TaCu5Au4 (C2/m)

TaCu5Au4 was modelled from TiAu9 (C2/m; itself a constructed crystal) by replacing 55.6% of the Au by Cu in an ordered pattern, then replacing Ti by Ta.

How was it computed?
r2SCAN: meta-GGA DFT (VASP), gave the structure
SevenNet-0: machine-learned potential, relaxed for itself

Computing times, on virtual CPUs of a shared Intel Xeon server
Method | k-points | One run
r2SCAN (VASP) | 10×10×4 | not given
r2SCAN (GPAW) | 10×10×4 | 8.1 min on 8 CPUs
SevenNet-0 | n/a | under 1 s on 1 CPU
One run is the wall time to compute the 10-atom cell from scratch, at fixed geometry with those k-points, plus any analysis of its bands, orbitals and charges, which differs between methods.

The density of states is a broadened average over interpolated bands, and can be 20% or more from the value at the Fermi level itself.

What does the calculation predict?
Formation energy (eV/atom): r2SCAN gives −0.010, SevenNet-0 gives −0.024
Volume per atom (Å³): r2SCAN gives 14.55, SevenNet-0 gives 15.07
Bulk modulus (GPa): SevenNet-0 gives 150
Density of states at E_F (states/eV per atom): r2SCAN gives 0.29

It has no band gap in r2SCAN.

What is known of its stability?
At 0 K, SevenNet-0 finds a vibration that is very soft or unstable.

Where are the atoms?
The crystal is monoclinic, C2/m (No. 12), with a = 8.375 Å, b = 3.940 Å, c = 8.840 Å, β = 94.0°. Its sites are Ta 2a (0, 0, 0); Cu 2d (0, 1/2, 1/2), 4i (0.104, 0, 0.298), 4i (0.704, 0, 0.098); Au 4i (0.197, 0, 0.599), 4i (0.408, 0, 0.196).